Relaxed point defects in Mg2SeS (R-3m)

Each is one defect in a periodic cell, named by the atoms that it adds and removes. Nearby atoms may have rearranged, and its site needn't be the most stable one. Unless it was free, the lattice is the bulk crystal's, which may come from another functional.

S in place of one Mg atom (Mg23S13Se12, charge -3, atomic moments summing to 0.6 μB), relaxed in r2SCAN:
48
Lattice="-7.5513 2.1799 -6.1665 -1.8878 -7.6295 -6.1665 -9.4391 1.0899 6.1665" pbc="T T T"
S -8.657 -2.802 -9.58
S -10.371 -4.216 -8.642
Mg -5.753 -5.485 -7.737
Mg -11.368 -2.256 -7.714
Mg -7.438 -2.207 -7.64
Se -15.073 -4.395 -6.181
Se -9.436 -1.158 -6.213
Se -7.528 -4.37 -6.129
Se -3.755 -4.411 -6.106
Se -7.556 2.16 -6.11
Se -11.487 -4.367 -5.802
Mg -3.878 -6.655 -4.572
Mg -7.641 -6.566 -4.594
Mg -16.879 -3.391 -4.592
Mg -9.434 -3.319 -4.59
Mg -5.692 -3.341 -4.57
Mg -11.446 -0.136 -4.586
Mg -7.568 0.036 -4.468
Mg -13.257 -3.31 -4.418
S -9.669 0.727 -3.235
S -5.897 -5.482 -3.1
S -3.774 -2.26 -3.071
S -7.511 -2.178 -3.127
S -5.571 1.008 -3.132
S -13.251 1.051 -3.075
S -9.458 -5.442 -3.033
S -11.336 -2.262 -3.007
S -14.937 -2.189 -3.032
S -13.276 -5.526 -2.942
Mg -10.924 2.259 -1.665
Mg -11.34 -4.393 -1.567
Mg -7.575 -4.382 -1.631
Mg -13.166 -1.089 -1.591
Mg -9.401 -1.105 -1.622
Mg -1.895 -1.149 -1.574
Mg -5.722 -1.046 -1.605
Mg -15.054 2.184 -1.593
Se -9.361 -3.247 -0.137
Se -5.681 -3.298 -0.032
Se -3.815 -0.057 0.004
Se -15.071 0.002 0.022
Se -11.344 0.048 0
Se -7.57 -0.034 0.024
Mg -11.313 -2.041 1.509
Mg -7.596 -2.143 1.618
Mg -9.395 1.084 1.649
Mg -13.203 1.081 1.656
S -9.372 -0.923 3.132

Se in place of one Mg atom (Mg23S12Se13, charge +2), relaxed in r2SCAN:
48
Lattice="-7.5513 2.1799 -6.1665 -1.8878 -7.6295 -6.1665 -9.4391 1.0899 6.1665" pbc="T T T"
S -9.436 -3.25 -9.264
Mg -5.627 -5.507 -7.791
Mg -11.312 -2.119 -7.807
Mg -7.581 -2.119 -7.79
Se -9.439 -5.452 -7.584
Se -11.264 -4.399 -6.258
Se -15.057 -4.356 -6.166
Se -7.636 -4.41 -6.248
Se -3.815 -4.361 -6.157
Se -9.443 -1.099 -6.163
Se -5.685 -1.12 -6.154
Mg -3.768 -6.54 -4.581
Mg -17 -3.274 -4.574
Mg -11.372 -0.024 -4.616
Mg -7.551 0.009 -4.576
Mg -7.508 -6.561 -4.5
Mg -13.348 -3.206 -4.456
Mg -9.433 -3.221 -4.5
Mg -5.53 -3.194 -4.454
S -13.203 -5.431 -3.113
S -9.44 -5.448 -3.125
S -5.666 -5.426 -3.105
S -11.36 -2.204 -3.114
S -7.531 -2.197 -3.102
S -3.717 -2.142 -3.07
S -13.255 1.071 -3.113
S -9.464 1.08 -3.098
S -5.639 1.078 -3.103
S -15.144 -2.203 -3.026
Mg -9.484 -1.113 -1.662
Mg -11.376 2.156 -1.662
Mg -11.325 -4.363 -1.598
Mg -7.563 -4.368 -1.622
Mg -13.225 -1.096 -1.567
Mg -5.608 -1.104 -1.637
Mg -1.861 -1.072 -1.572
Mg -15.103 2.184 -1.598
Se -7.56 0.074 -0.085
Se -11.305 -6.529 -0.011
Se -5.685 -3.283 -0.012
Se -9.415 -3.225 0.001
Se -11.309 0.012 -0.037
Se -3.787 0.003 0.004
Mg -11.315 -2.137 1.547
Mg -13.171 1.083 1.546
Mg -7.563 -2.325 1.709
Mg -9.479 1.068 1.665
S -9.418 -1.089 3.053

Se in place of one Mg atom (Mg23S12Se13, charge -2), relaxed in r2SCAN:
48
Lattice="-7.5513 2.1799 -6.1665 -1.8878 -7.6295 -6.1665 -9.4391 1.0899 6.1665" pbc="T T T"
S -9.304 -2.977 -9.287
Mg -5.651 -5.416 -7.727
Mg -11.233 -2.237 -7.748
Mg -7.519 -2.187 -7.73
Se -15.132 -4.302 -6.142
Se -11.35 -4.329 -6.11
Se -7.489 -4.323 -6.112
Se -9.39 -1.029 -6.084
Mg -11.46 -0.073 -4.704
Mg -7.55 -6.518 -4.61
Mg -3.641 -6.376 -4.594
Mg -9.418 -3.282 -4.608
Mg -7.349 0.002 -4.621
Mg -13.18 -3.303 -4.549
Mg -5.668 -3.276 -4.548
Mg -16.985 -3.26 -4.44
S -5.605 -5.464 -3.061
S -9.355 -5.402 -3.101
S -11.379 -2.282 -3.057
S -15.056 -2.15 -3.077
S -7.539 -2.128 -3.058
S -13.331 1.093 -3.054
S -5.342 1.075 -3.118
S -13.133 -5.469 -3.043
S -3.807 -2.192 -2.989
Se -8.344 1.681 -2.985
S -10.235 0.656 -2.757
Mg -11.29 -4.365 -1.628
Mg -7.521 -4.337 -1.63
Mg -13.169 -1.069 -1.623
Mg -1.858 -1.069 -1.576
Mg -5.668 -0.97 -1.582
Mg -15.09 2.214 -1.63
Mg -9.386 -1.214 -1.449
Mg -11.413 2.311 -1.437
Se -11.219 -6.477 -0.081
Se -9.408 -3.315 0.022
Se -5.676 -3.276 -0.039
Se -13.186 -3.229 -0.008
Se -15.046 0.001 -0.012
Se -11.375 -0.023 0.144
Se -7.54 -0.042 0.062
Se -3.694 0.018 0.085
Mg -7.566 -2.135 1.621
Mg -9.37 1.131 1.572
Mg -11.302 -2.088 1.664
Mg -13.127 1.072 1.666
S -9.421 -1.009 3.128

Se in place of one Mg atom (Mg23S12Se13, charge -4), relaxed in r2SCAN:
48
Lattice="-7.5513 2.1799 -6.1665 -1.8878 -7.6295 -6.1665 -9.4391 1.0899 6.1665" pbc="T T T"
S -9.117 -2.616 -9.684
Se -10.012 -4.987 -8.265
Mg -10.943 -2.637 -7.881
Mg -7.607 -2.267 -7.759
Mg -5.761 -5.513 -7.69
Se -9.466 -1.193 -6.276
Se -3.792 -4.355 -6.164
Se -5.711 -1.079 -6.195
Se -15.203 -4.308 -6.107
Se -7.593 2.159 -6.135
Se -7.459 -4.356 -6.018
Se -11.585 -4.229 -5.687
Mg -11.586 -0.194 -4.682
Mg -7.565 -6.6 -4.575
Mg -9.439 -3.289 -4.57
Mg -17.101 -3.31 -4.46
Mg -5.619 -3.303 -4.526
Mg -13.419 -3.265 -4.379
Mg -7.554 0.062 -4.434
Mg -3.548 -6.576 -4.346
S -9.788 0.541 -3.42
S -5.503 0.982 -3.154
S -7.512 -2.193 -3.119
S -3.805 -2.153 -3.119
S -13.322 1.04 -3.098
S -5.644 -5.533 -3.026
S -9.388 -5.429 -3.035
S -11.447 -2.263 -2.97
S -15.15 -2.151 -3.033
S -13.274 -5.498 -2.94
Mg -9.411 -1.113 -1.656
Mg -10.548 2.175 -1.678
Mg -11.37 -4.369 -1.567
Mg -7.52 -4.41 -1.611
Mg -13.246 -1.059 -1.598
Mg -1.955 -1.144 -1.594
Mg -5.678 -1.033 -1.587
Mg -15.059 2.19 -1.592
Se -5.74 -3.299 -0.07
Se -9.401 -3.237 -0.146
Se -11.361 0.19 -0.093
Se -7.583 -0.045 0.039
Se -3.781 -0.031 0.041
Mg -11.29 -1.828 1.38
Mg -7.607 -2.132 1.576
Mg -13.21 1.112 1.601
Mg -9.355 1.154 1.634
S -9.407 -0.872 3.106

Se in place of one Mg atom (Mg23S12Se13, charge +1, atomic moments summing to 0.7 μB), loosely relaxed in r2SCAN:
48
Lattice="-7.5513 2.1799 -6.1665 -1.8878 -7.6295 -6.1665 -9.4391 1.0899 6.1665" pbc="T T T"
S -9.424 -3.247 -9.268
Mg -5.638 -5.53 -7.82
Mg -11.319 -2.166 -7.753
Mg -7.579 -2.131 -7.81
Se -9.405 -5.464 -7.586
Se -7.64 -4.417 -6.26
Se -15.11 -4.35 -6.209
Se -3.822 -4.368 -6.157
Se -5.692 -1.16 -6.187
Se -9.432 -1.084 -6.165
Se -11.475 -4.262 -6.068
Mg -3.766 -6.545 -4.564
Mg -16.995 -3.32 -4.562
Mg -11.362 -0.016 -4.597
Mg -7.516 0.013 -4.563
Mg -7.514 -6.561 -4.494
Mg -13.311 -3.235 -4.51
Mg -9.496 -3.23 -4.531
Mg -5.531 -3.197 -4.454
S -5.482 0.968 -3.226
S -13.189 -5.456 -3.069
S -9.435 -5.438 -3.115
S -5.666 -5.418 -3.112
S -15.123 -2.222 -3.062
S -11.359 -2.162 -3.07
S -7.545 -2.199 -3.12
S -3.701 -2.199 -3.062
S -13.246 1.081 -3.1
S -9.47 1.081 -3.096
Mg -9.477 -1.105 -1.662
Mg -5.601 -1.085 -1.666
Mg -11.33 -4.357 -1.6
Mg -7.556 -4.357 -1.618
Mg -13.222 -1.1 -1.578
Mg -1.872 -1.072 -1.583
Mg -15.112 2.178 -1.597
Mg -11.332 2.194 -1.613
Se -7.566 0.098 -0.088
Se -11.323 -6.533 -0.006
Se -9.421 -3.231 0.002
Se -5.713 -3.211 -0.013
Se -11.311 0.009 -0.025
Se -3.79 0.004 0.013
Mg -13.146 1.069 1.526
Mg -11.315 -2.158 1.562
Mg -9.482 1.132 1.639
Mg -7.557 -2.31 1.705
S -9.407 -1.079 3.043

Se in place of one Mg atom (Mg23S12Se13, charge -1, atomic moments summing to 0.7 μB), loosely relaxed in r2SCAN:
48
Lattice="-7.5513 2.1799 -6.1665 -1.8878 -7.6295 -6.1665 -9.4391 1.0899 6.1665" pbc="T T T"
Se -9.443 -5.448 -12.255
S -9.418 -3.078 -9.324
Mg -11.285 -2.231 -7.768
Mg -7.58 -2.231 -7.765
Mg -5.609 -5.369 -7.669
Se -15.147 -4.309 -6.139
Se -11.369 -4.312 -6.103
Se -7.505 -4.312 -6.111
Se -9.448 -1.061 -6.141
Mg -7.478 -0.179 -4.723
Mg -7.547 -6.492 -4.6
Mg -9.436 -3.306 -4.604
Mg -5.677 -3.282 -4.556
Mg -11.43 -0.045 -4.631
Mg -3.779 -6.464 -4.507
Mg -13.186 -3.283 -4.546
Mg -17.005 -3.231 -4.463
S -9.411 -5.436 -3.058
S -5.67 -5.394 -3.06
S -11.325 -2.183 -3.061
S -7.574 -2.178 -3.057
S -15.06 -2.125 -3.07
S -13.279 1.123 -3.078
S -5.242 1.145 -3.059
S -13.118 -5.453 -3.047
S -3.79 -2.171 -3.045
S -10.002 1.143 -2.982
Se -7.743 1.299 -2.67
Mg -11.3 -4.364 -1.582
Mg -7.555 -4.326 -1.603
Mg -13.176 -1.066 -1.628
Mg -9.458 -1.123 -1.567
Mg -1.893 -1.061 -1.588
Mg -5.623 -1.044 -1.588
Mg -15.119 2.2 -1.597
Mg -11.421 2.334 -1.436
Se -9.433 -3.268 0.008
Se -5.667 -3.262 -0.015
Se -13.182 -3.246 0.001
Se -7.549 -0.059 0.048
Se -15.048 0.001 -0.011
Se -11.329 0.005 0.045
Se -3.747 0.024 0.04
Mg -7.561 -2.187 1.636
Mg -11.314 -2.121 1.63
Mg -13.122 1.066 1.612
Mg -9.393 1.149 1.585
S -9.433 -1.044 3.121

Se in place of one Mg atom (Mg23S12Se13, charge -3, atomic moments summing to 0.6 μB), relaxed in r2SCAN:
48
Lattice="-7.5513 2.1799 -6.1665 -1.8878 -7.6295 -6.1665 -9.4391 1.0899 6.1665" pbc="T T T"
S -8.607 -2.74 -9.604
Se -10.244 -4.342 -8.586
Mg -5.757 -5.488 -7.738
Mg -11.385 -2.279 -7.703
Mg -7.435 -2.208 -7.624
Se -15.09 -4.39 -6.178
Se -9.439 -1.166 -6.217
Se -7.51 -4.368 -6.108
Se -3.754 -4.419 -6.105
Se -7.558 2.157 -6.116
Se -11.528 -4.365 -5.795
Mg -3.896 -6.666 -4.587
Mg -7.639 -6.57 -4.592
Mg -16.903 -3.392 -4.591
Mg -9.45 -3.323 -4.594
Mg -5.68 -3.328 -4.565
Mg -11.465 -0.154 -4.601
Mg -7.582 0.037 -4.467
Mg -13.276 -3.307 -4.404
S -9.706 0.699 -3.241
S -5.865 -5.487 -3.089
S -3.78 -2.266 -3.065
S -7.509 -2.179 -3.134
S -5.564 1.001 -3.14
S -13.252 1.059 -3.068
S -9.447 -5.439 -3.045
S -11.348 -2.27 -3.006
S -14.935 -2.188 -3.021
S -13.282 -5.529 -2.937
Mg -11.015 2.217 -1.659
Mg -11.34 -4.396 -1.572
Mg -7.573 -4.38 -1.641
Mg -1.896 -1.155 -1.579
Mg -13.171 -1.094 -1.59
Mg -9.401 -1.114 -1.627
Mg -5.731 -1.047 -1.609
Mg -15.063 2.19 -1.593
Se -9.363 -3.247 -0.161
Se -5.694 -3.295 -0.033
Se -3.824 -0.064 -0.001
Se -15.068 0.007 0.02
Se -11.351 0.046 0
Se -7.573 -0.032 0.022
Mg -11.34 -2.028 1.497
Mg -7.624 -2.146 1.618
Mg -9.391 1.092 1.645
Mg -13.202 1.08 1.656
S -9.366 -0.895 3.13

Mg in place of one S atom (Mg25S11Se12, charge +2), loosely relaxed in r2SCAN:
48
Lattice="-7.5513 2.1799 -6.1665 -1.8878 -7.6295 -6.1665 -9.4391 1.0899 6.1665" pbc="T T T"
S -9.431 -3.28 -9.204
Mg -9.439 -5.451 -7.759
Mg -5.683 -5.46 -7.762
Mg -7.569 -2.194 -7.762
Mg -11.306 -2.147 -7.762
Se -15.101 -4.366 -6.196
Se -3.827 -4.399 -6.163
Se -13.207 -1.087 -6.152
Se -5.721 -1.117 -6.162
Se -9.432 -0.961 -6.245
Se -11.242 -4.402 -5.995
Se -7.609 -4.392 -5.973
Mg -7.087 -6.771 -4.59
Mg -3.689 -6.553 -4.559
Mg -16.973 -3.261 -4.572
Mg -13.223 -3.271 -4.565
Mg -9.405 -2.749 -4.591
Mg -7.518 0.082 -4.558
Mg -5.64 -3.258 -4.522
Mg -11.341 -0.008 -4.537
Mg -9.451 -5.455 -4.159
S -13.218 -5.455 -3.104
S -15.127 -2.197 -3.064
S -11.332 -2.169 -3.083
S -3.771 -2.178 -3.109
S -13.21 1.076 -3.081
S -9.424 1.099 -3.051
S -5.611 -5.479 -3.018
S -7.55 -2.12 -3.019
S -5.666 1.1 -3.036
Mg -1.817 -1.05 -1.678
Mg -11.373 -4.312 -1.568
Mg -7.528 -4.348 -1.572
Mg -13.298 -1.14 -1.626
Mg -9.453 -1.075 -1.572
Mg -5.624 -1.089 -1.594
Mg -15.085 2.114 -1.568
Mg -11.32 2.159 -1.571
Se -11.458 -0.077 -0.088
Se -3.661 -0.058 -0.079
Se -11.263 -6.502 -0.041
Se -9.443 -3.266 -0.03
Se -7.546 0.092 0.173
Mg -9.889 0.827 1.509
Mg -11.375 -2.258 1.597
Mg -7.555 -2.189 1.601
Mg -13.304 1.086 1.597
S -9.443 -1.093 3.061

Mg in place of one S atom (Mg25S11Se12, charge +4), relaxed in r2SCAN:
48
Lattice="-7.5513 2.1799 -6.1665 -1.8878 -7.6295 -6.1665 -9.4391 1.0899 6.1665" pbc="T T T"
S -9.424 -3.273 -9.217
Mg -9.471 -5.467 -7.966
Mg -5.651 -5.499 -7.793
Mg -11.273 -2.107 -7.762
Mg -7.587 -2.149 -7.792
Se -9.411 -0.952 -6.252
Se -15.117 -4.354 -6.209
Se -11.366 -4.368 -6.069
Se -3.91 -4.37 -6.096
Se -5.738 -1.203 -6.095
Se -13.129 -1.038 -6.061
Se -7.571 -4.368 -5.877
Mg -9.51 -5.481 -5.022
Mg -3.679 -6.552 -4.574
Mg -16.968 -3.257 -4.585
Mg -7.511 0.091 -4.575
Mg -6.98 -6.763 -4.534
Mg -13.26 -3.253 -4.524
Mg -9.337 -2.656 -4.53
Mg -11.303 0.012 -4.521
Mg -5.622 -3.247 -4.383
S -13.173 -5.43 -3.094
S -11.299 -2.239 -3.065
S -3.73 -2.157 -3.078
S -13.247 1.137 -3.063
S -9.447 1.083 -3.089
S -15.146 -2.208 -3.031
S -5.657 1.105 -3.048
S -5.631 -5.444 -2.95
S -7.525 -2.15 -2.944
Mg -1.802 -1.041 -1.659
Mg -13.341 -1.164 -1.614
Mg -9.486 -1.095 -1.569
Mg -5.568 -1.08 -1.597
Mg -11.355 2.141 -1.57
Mg -11.529 -4.214 -1.412
Mg -7.333 -4.237 -1.371
Mg -15.077 1.929 -1.413
Se -11.242 -6.492 -0.089
Se -11.514 -0.11 -0.13
Se -3.641 -0.045 -0.083
Se -9.437 -3.285 -0.043
Se -7.576 -0.022 0.109
Mg -10.011 0.753 1.537
Mg -11.382 -2.26 1.59
Mg -7.558 -2.23 1.646
Mg -13.309 1.08 1.591
S -9.402 -1.071 3.076

Mg in place of one S atom (Mg25S11Se12, charge -2), loosely relaxed in r2SCAN:
48
Lattice="-7.5513 2.1799 -6.1665 -1.8878 -7.6295 -6.1665 -9.4391 1.0899 6.1665" pbc="T T T"
S -9.401 -3.344 -9.249
Mg -5.735 -5.413 -7.774
Mg -7.555 -2.261 -7.775
Mg -9.459 -5.463 -7.707
Mg -11.276 -2.21 -7.741
Se -15.096 -4.347 -6.205
Se -7.523 -4.347 -6.16
Se -9.443 -1.072 -6.152
Se -11.31 -4.376 -6.115
Mg -3.689 -6.559 -4.566
Mg -16.96 -3.252 -4.62
Mg -13.212 -3.279 -4.594
Mg -5.64 -3.257 -4.579
Mg -11.374 -0.028 -4.559
Mg -7.526 0.082 -4.564
Mg -7.281 -6.637 -4.397
Mg -9.391 -2.992 -4.398
Mg -9.462 -5.467 -3.487
S -13.467 -5.459 -3.066
S -5.418 -5.439 -3.09
S -15.096 -2.174 -3.117
S -3.774 -2.181 -3.098
S -11.403 -2.062 -3.079
S -7.419 -1.976 -3.086
S -13.149 0.963 -3.078
S -9.439 1.087 -3.067
S -5.711 1.157 -3.085
Mg -11.339 -4.376 -1.804
Mg -7.546 -4.361 -1.833
Mg -15.117 2.176 -1.798
Mg -13.217 -1.093 -1.621
Mg -9.409 -1.074 -1.561
Mg -1.886 -1.091 -1.616
Mg -5.666 -1.03 -1.571
Mg -11.299 2.194 -1.564
Se -13.188 -3.289 -0.05
Se -5.688 -3.285 -0.062
Se -15.104 0.031 -0.051
Se -9.423 -3.274 -0.043
Se -11.351 -0.016 0.019
Se -3.762 -0.015 0.013
Se -7.556 0.027 0.058
Mg -11.337 -2.267 1.58
Mg -7.559 -2.172 1.571
Mg -13.296 1.12 1.583
Mg -9.723 0.935 1.784
S -9.569 -1.302 3.098
Se -9.433 1.092 6.14

Mg in place of one S atom (Mg25S11Se12, charge +3, atomic moments summing to 0.3 μB), loosely relaxed in r2SCAN:
48
Lattice="-7.5513 2.1799 -6.1665 -1.8878 -7.6295 -6.1665 -9.4391 1.0899 6.1665" pbc="T T T"
S -9.428 -3.281 -9.211
Mg -9.449 -5.456 -7.83
Mg -5.675 -5.475 -7.775
Mg -7.578 -2.179 -7.774
Mg -11.286 -2.13 -7.765
Se -15.114 -4.359 -6.215
Se -9.42 -0.961 -6.242
Se -3.868 -4.383 -6.127
Se -5.729 -1.16 -6.127
Se -13.164 -1.062 -6.108
Se -11.282 -4.389 -6.02
Se -7.6 -4.388 -5.958
Mg -7.029 -6.785 -4.551
Mg -3.679 -6.552 -4.566
Mg -9.46 -5.461 -4.609
Mg -16.971 -3.259 -4.577
Mg -9.389 -2.694 -4.552
Mg -7.514 0.089 -4.566
Mg -13.243 -3.263 -4.549
Mg -5.641 -3.257 -4.464
Mg -11.32 0.003 -4.525
S -13.206 -5.444 -3.1
S -15.137 -2.201 -3.055
S -11.324 -2.194 -3.069
S -3.758 -2.171 -3.095
S -13.224 1.097 -3.069
S -9.433 1.093 -3.064
S -5.627 -5.46 -2.991
S -7.541 -2.144 -2.991
S -5.666 1.104 -3.044
Mg -1.818 -1.05 -1.669
Mg -13.318 -1.15 -1.621
Mg -9.462 -1.081 -1.565
Mg -5.599 -1.081 -1.599
Mg -11.33 2.154 -1.565
Mg -11.477 -4.251 -1.492
Mg -7.407 -4.278 -1.464
Mg -15.082 1.994 -1.492
Se -11.244 -6.493 -0.08
Se -11.477 -0.088 -0.099
Se -3.654 -0.048 -0.074
Se -9.443 -3.281 -0.049
Se -7.554 0.054 0.149
Mg -9.946 0.795 1.535
Mg -11.379 -2.26 1.595
Mg -7.559 -2.209 1.617
Mg -13.309 1.083 1.595
S -9.428 -1.088 3.068

Mg in place of one S atom (Mg25S11Se12, charge +1, atomic moments summing to 0.3 μB), loosely relaxed in r2SCAN:
48
Lattice="-7.5513 2.1799 -6.1665 -1.8878 -7.6295 -6.1665 -9.4391 1.0899 6.1665" pbc="T T T"
S -9.427 -3.285 -9.215
Mg -11.314 -2.174 -7.763
Mg -9.444 -5.454 -7.74
Mg -5.695 -5.455 -7.742
Mg -7.571 -2.207 -7.741
Se -15.096 -4.361 -6.188
Se -3.8 -4.399 -6.178
Se -13.213 -1.091 -6.165
Se -5.709 -1.092 -6.178
Se -9.443 -1.002 -6.222
Se -11.295 -4.411 -6.048
Se -7.614 -4.398 -5.983
Mg -3.697 -6.548 -4.571
Mg -16.976 -3.263 -4.583
Mg -13.222 -3.269 -4.562
Mg -7.519 0.072 -4.571
Mg -7.156 -6.808 -4.515
Mg -5.645 -3.259 -4.545
Mg -9.469 -2.791 -4.511
Mg -11.344 -0.011 -4.543
Mg -9.381 -5.412 -4.004
S -13.231 -5.461 -3.1
S -15.145 -2.206 -3.056
S -3.77 -2.177 -3.109
S -11.389 -2.1 -3.072
S -13.176 0.994 -3.072
S -9.418 1.102 -3.071
S -5.589 -5.468 -3.034
S -7.526 -2.104 -3.033
S -5.668 1.107 -3.049
Mg -11.294 -4.296 -1.665
Mg -1.834 -1.06 -1.658
Mg -15.032 2.176 -1.668
Mg -7.533 -4.348 -1.59
Mg -13.295 -1.137 -1.622
Mg -9.438 -1.067 -1.564
Mg -5.65 -1.082 -1.596
Mg -11.307 2.168 -1.563
Se -11.262 -6.503 -0.066
Se -11.447 -0.07 -0.068
Se -3.7 -0.049 -0.055
Se -9.436 -3.265 -0.021
Se -7.578 0.051 0.116
Mg -9.832 0.858 1.515
Mg -11.361 -2.245 1.599
Mg -7.553 -2.189 1.604
Mg -13.286 1.092 1.598
S -9.457 -1.104 3.068

Mg in place of one S atom (Mg25S11Se12, charge -1, atomic moments summing to 0.3 μB), loosely relaxed in r2SCAN:
48
Lattice="-7.5513 2.1799 -6.1665 -1.8878 -7.6295 -6.1665 -9.4391 1.0899 6.1665" pbc="T T T"
S -9.413 -3.319 -9.244
Mg -5.723 -5.434 -7.756
Mg -11.302 -2.211 -7.764
Mg -7.567 -2.24 -7.757
Mg -9.454 -5.459 -7.712
Se -15.079 -4.351 -6.179
Se -9.445 -1.056 -6.18
Se -11.333 -4.385 -6.128
Se -7.576 -4.376 -6.073
Mg -3.696 -6.551 -4.58
Mg -16.971 -3.259 -4.611
Mg -13.21 -3.274 -4.576
Mg -5.654 -3.265 -4.564
Mg -11.348 -0.014 -4.566
Mg -7.522 0.073 -4.579
Mg -7.295 -6.733 -4.449
Mg -9.479 -2.954 -4.448
Mg -9.433 -5.449 -3.514
S -13.359 -5.455 -3.079
S -5.503 -5.45 -3.089
S -15.125 -2.193 -3.08
S -3.776 -2.181 -3.096
S -11.414 -2.047 -3.08
S -7.47 -2.041 -3.087
S -13.142 0.947 -3.081
S -9.42 1.101 -3.092
S -5.693 1.136 -3.078
Mg -7.534 -4.351 -1.696
Mg -11.305 -4.275 -1.743
Mg -15.016 2.154 -1.741
Mg -13.25 -1.111 -1.615
Mg -9.417 -1.077 -1.581
Mg -5.679 -1.053 -1.596
Mg -1.861 -1.077 -1.638
Mg -11.304 2.189 -1.582
Se -11.284 -6.516 -0.078
Se -13.208 -3.292 -0.032
Se -9.418 -3.255 -0.014
Se -5.676 -3.277 -0.043
Se -15.118 0.015 -0.032
Se -11.376 -0.031 -0.012
Se -7.574 0.008 0.041
Se -3.747 -0.024 -0.013
Mg -11.335 -2.243 1.603
Mg -7.554 -2.174 1.591
Mg -9.72 0.931 1.632
Mg -13.273 1.111 1.604
S -9.514 -1.214 3.086

Mg in place of one Se atom (Mg25S12Se11, charge +4), loosely relaxed in r2SCAN:
48
Lattice="-7.5513 2.1799 -6.1665 -1.8878 -7.6295 -6.1665 -9.4391 1.0899 6.1665" pbc="T T T"
S -9.413 -3.334 -9.271
Mg -5.772 -5.381 -7.81
Mg -7.498 -2.202 -7.763
Mg -9.418 -5.501 -7.72
Mg -11.346 -2.176 -7.676
Mg -3.284 -6.675 -6.711
Se -7.54 -4.392 -6.168
Se -9.337 -0.989 -6.212
Se -15.175 -4.404 -6.073
Se -11.321 -4.363 -6.128
Se -3.761 -4.382 -6.133
Mg -9.378 -3.236 -4.686
Mg -13.189 -3.18 -4.636
Mg -11.254 0.026 -4.6
Mg -7.53 -6.539 -4.54
Mg -5.758 -3.33 -4.545
Mg -16.796 -3.22 -4.36
Mg -7.516 -0.223 -4.394
Mg -3.974 -6.462 -3.968
S -3.877 -2.266 -3.169
S -11.277 -2.035 -3.19
S -9.382 -5.555 -3.067
S -13.088 1.078 -3.113
S -9.336 1.085 -3.096
S -5.646 1.053 -3.115
S -7.608 -2.268 -3.049
S -14.989 -2.173 -3.049
S -12.979 -5.546 -2.889
S -5.775 -5.426 -2.946
Mg -10.957 -4.027 -2.062
Mg -2.013 -1.481 -1.972
Mg -14.879 2.039 -1.755
Mg -5.702 -1.159 -1.656
Mg -9.406 -1.059 -1.563
Mg -13.131 -1.041 -1.611
Mg -7.551 -4.39 -1.509
Mg -11.361 2.136 -1.479
Se -9.523 -3.457 0
Se -5.64 -3.23 0
Se -7.473 -0.056 -0.002
Se -15.142 0.034 -0.022
Se -3.571 0.008 0.02
Se -11.288 -0.034 0.059
Mg -13.29 0.998 1.53
Mg -11.289 -2.256 1.565
Mg -7.476 -2.196 1.601
Mg -9.327 1.031 1.574
S -9.364 -1.143 3.071

Mg in place of one Se atom (Mg25S12Se11, charge -2), relaxed in r2SCAN:
48
Lattice="-7.5513 2.1799 -6.1665 -1.8878 -7.6295 -6.1665 -9.4391 1.0899 6.1665" pbc="T T T"
S -9.416 -3.162 -9.063
Mg -9.444 -5.458 -7.736
Mg -5.584 -5.481 -7.71
Mg -11.286 -2.118 -7.712
Mg -7.535 -2.105 -7.708
Se -15.207 -4.34 -6.227
Se -11.351 -4.323 -6.173
Se -7.52 -4.35 -6.18
Se -9.406 -1.002 -6.119
Mg -7.497 -6.536 -4.612
Mg -13.289 -3.274 -4.632
Mg -5.639 -3.26 -4.586
Mg -9.404 -3.233 -4.614
Mg -11.284 0.02 -4.52
Mg -3.66 -6.494 -4.422
Mg -17.091 -3.333 -4.358
Mg -7.451 0.075 -4.44
S -13.316 -5.415 -3.28
S -9.398 -5.429 -3.243
S -5.638 -5.449 -3.075
S -15.122 -2.194 -3.107
S -11.338 -2.201 -3.105
S -7.532 -2.161 -3.076
S -3.751 -2.171 -3.073
S -13.237 1.086 -3.103
S -5.555 1.048 -2.9
S -9.475 1.065 -2.934
Mg -11.417 -4.433 -1.752
Mg -1.779 -1.039 -1.821
Mg -7.589 -4.383 -1.66
Mg -15.221 2.13 -1.743
Mg -13.233 -1.107 -1.593
Mg -9.463 -1.133 -1.566
Mg -11.377 2.17 -1.564
Mg -5.583 -1.092 -1.546
Se -9.465 -3.365 -0.059
Mg -11.33 -6.532 -0.005
Se -5.66 -3.273 -0.007
Se -13.243 -3.22 -0.006
Se -15.068 -0.055 -0.006
Se -11.35 -0.018 0.001
Se -7.521 -0.042 -0.005
Se -3.665 -0.023 0.049
Mg -11.337 -2.265 1.53
Mg -7.584 -2.248 1.533
Mg -13.285 1.116 1.531
Mg -9.427 1.092 1.558
S -9.455 -1.204 2.886
